Relaxed surfaces of Zr3TaNiW2TcC4 (P4mm)

Miller indices refer to the conventional cell with roughly a = 3.2 Å, c = 14.9 Å. A slab's termination, or an adsorbate's site, needn't be the most stable one. Unless it was free, the lattice is the bulk crystal's, which may come from another functional.

A (001) slab (4 C, 1 Ni, 1 Ta, 1 Tc, 2 W and 3 Zr atoms), relaxed in PBEsol with the first 4 atoms held:
12
Lattice="3.2175 0 0 0 3.2175 0 0 0 27.6425" pbc="T T F"
W 0 0 12.224
Tc 1.609 1.609 13.595
Zr 0 0 15.596
C 1.609 1.609 15.693
C 0 0 7.454
Zr 1.609 1.609 7.611
Ni 0 0 9.405
W 1.609 1.609 10.636
Ta 1.609 1.609 17.833
C 0 0 17.872
Zr 0 0 20.06
C 1.609 1.609 20.09

A (001) slab (4 C, 1 Ni, 1 Ta, 1 Tc, 2 W and 3 Zr atoms), relaxed in PBEsol with the first 4 atoms held:
12
Lattice="3.2175 0 0 0 3.2175 0 0 0 27.6823" pbc="T T F"
Ni 0 0 11.714
W 1.609 1.609 12.983
W 0 0 14.549
Tc 1.609 1.609 15.92
C 1.609 1.609 7.533
Zr 0 0 7.594
C 0 0 9.811
Zr 1.609 1.609 9.869
Zr 0 0 17.873
C 1.609 1.609 18.039
Ta 1.609 1.609 20.055
C 0 0 20.216

A (110) slab (20 C, 5 Ni, 5 Ta, 5 Tc, 10 W and 15 Zr atoms), relaxed in PBEsol:
60
Lattice="4.5503 0 0 0 14.9302 0 0 0 24.1005" pbc="T T F"
C 0 0.072 7.423
C 0 4.527 7.412
C 2.275 6.858 7.377
Zr 2.275 0.088 7.493
C 2.275 2.278 7.532
Zr 2.275 4.535 7.49
Zr 0 6.815 7.472
Ni 2.275 8.738 7.618
Ta 0 2.3 7.687
W 0 10.135 7.74
W 2.275 11.632 7.69
Tc 0 12.937 7.742
C 2.275 0.137 9.733
C 2.275 4.552 9.722
C 0 6.845 9.684
W 2.275 10.006 9.713
Zr 0 0.03 9.802
C 0 2.306 9.77
Ta 2.275 2.301 9.814
Zr 0 4.598 9.78
Zr 2.275 6.873 9.753
Tc 2.275 12.986 9.829
Ni 0 8.728 9.878
W 0 11.581 9.877
Zr 2.275 0.044 12.05
C 0 0.146 12.05
Ta 0 2.305 12.05
C 2.275 2.304 12.05
C 0 4.559 12.05
Zr 2.275 4.598 12.05
C 2.275 6.846 12.05
Zr 0 6.865 12.05
Ni 2.275 8.736 12.05
W 0 9.976 12.05
W 2.275 11.562 12.05
Tc 0 12.996 12.05
Ni 0 8.728 14.223
W 0 11.581 14.224
Zr 0 0.03 14.298
C 0 2.306 14.331
Ta 2.275 2.301 14.286
Zr 0 4.598 14.321
Zr 2.275 6.873 14.347
Tc 2.275 12.986 14.272
C 2.275 0.137 14.368
C 2.275 4.552 14.379
C 0 6.845 14.417
W 2.275 10.006 14.387
Ta 0 2.3 16.414
W 0 10.135 16.361
W 2.275 11.632 16.41
Tc 0 12.937 16.359
Ni 2.275 8.738 16.482
Zr 2.275 0.088 16.608
C 2.275 2.278 16.569
Zr 2.275 4.535 16.611
Zr 0 6.815 16.628
C 0 0.072 16.677
C 0 4.527 16.688
C 2.275 6.858 16.723
